Relaxed surfaces of AsSi2H4 (Fddd)

Miller indices refer to the conventional cell with roughly a = 11.0 Å, b = 24.6 Å, c = 25.4 Å. A slab's termination, or an adsorbate's site, needn't be the most stable one. Unless it was free, the lattice is the bulk crystal's, which may come from another functional.

A (111) slab (16 As, 64 H and 32 Si atoms), relaxed in r2SCAN with the first 56 atoms held:
112
Lattice="14.0021 0 0 1.8897 13.8159 0 0 0 31.4657" pbc="T T F"
H 5.986 4.445 11.502
Si 3.501 7.111 11.662
H 2.617 6.011 12.131
Si 9.177 2.263 12.263
H 10.17 3.343 12.507
H 7.945 5.476 12.452
H 9.803 0.962 12.619
Si 6.733 4.671 12.767
As 4.84 7.965 13.413
As 7.272 2.537 13.638
Si 5.379 5.831 14.284
H 2.309 9.54 14.432
H 1.942 7.159 14.544
H 4.167 5.026 14.599
Si 2.935 8.239 14.788
H 9.495 4.492 14.921
Si 8.612 3.391 15.389
H 6.127 6.057 15.549
H 9.31 13.561 15.916
H 4.474 11.073 16.004
H 11.475 11.374 16.115
As 9.952 1.604 16.165
H 6.269 9.528 16.446
H 7.729 3.923 16.46
H 1.527 10.704 16.806
Si 8.046 0.503 17.032
H 11.097 5.522 16.999
Si 4.966 10.035 16.951
H 8.528 11.134 16.965
H 13.056 4.121 17.052
As 3.509 8.174 17.082
As 13.714 8.127 17.209
H 7.053 1.482 17.548
Si 11.967 11.549 17.509
H 13.27 12.262 17.455
Si 1.611 9.471 17.633
Si 11.845 4.528 17.814
Si 10.49 2.661 18.214
Si 8.612 11.534 18.395
H 1.28 5.707 18.479
Si 12.258 9.456 18.518
H 10.954 8.743 18.573
As 10.51 12.878 18.818
As 6.713 12.831 18.946
H 11.238 1.667 19.028
H 9.279 3.068 18.976
Si 14.289 6.686 18.995
H 1.695 9.871 19.063
Si 5.257 10.97 19.077
H 8.696 10.301 19.221
H 0.604 3.266 19.568
H 3.953 11.477 19.582
As 12.383 5.585 19.863
H 12.75 9.631 19.912
H 5.749 9.932 20.023
H 14.915 7.444 20.111
H 13.076 5.995 6.777
H 13.174 0.811 7.014
H 11.048 3.23 7.041
H 6.186 0.516 7.187
As 13.818 4.746 7.223
H 5.22 13.772 7.336
H 9.908 12.809 7.6
H 10.275 0.672 7.923
H 14.849 8.606 7.989
Si 11.832 3.844 8.146
H 2.928 7.392 8.071
As 3.407 11.302 8.105
Si 8.595 13.286 8.111
H 1.042 1.61 8.306
Si 13.727 0.923 8.392
Si 5.244 12.77 8.437
As 7.188 11.471 8.464
H 10.998 4.893 8.786
Si 1.684 7.706 8.825
Si 14.487 5.744 9.265
Si 1.886 12.62 9.348
Si 10.401 1.008 9.365
H 14.578 11.915 9.356
H 5.069 9.05 9.573
H 5.063 13.519 9.715
As 12.363 2.246 9.807
As 8.546 2.336 9.989
H 1.35 4.753 9.956
Si 4.016 10.015 9.985
H 12.338 13.557 10.142
Si 7.071 0.483 10.198
H 13.345 6.059 10.166
H 4.405 6.569 10.615
H 5.784 1.012 10.723
As 2.138 8.855 10.848
H 2.32 12.788 10.763
H 4.555 10.86 11.085
H 9.482 13.304 11.175
H 3.089 1.338 20.334
Si 13.761 3.837 20.644
Si 7.128 12.629 21.241
H 12.942 2.764 21.261
H 1.12 0.381 21.373
H 5.383 1.627 21.53
Si 2.472 0.95 21.626
H 7.824 11.369 21.609
H 8.429 13.57 21.692
As 1.324 4.764 22.156
Si 5.851 0.845 22.752
As 5.669 13.261 22.902
Si 2.262 2.778 23.074
H 3.616 3.184 23.539
H 13.03 6.487 23.507
Si 13.865 5.304 23.858
H 1.488 2.35 24.271
H 14.594 5.556 25.132
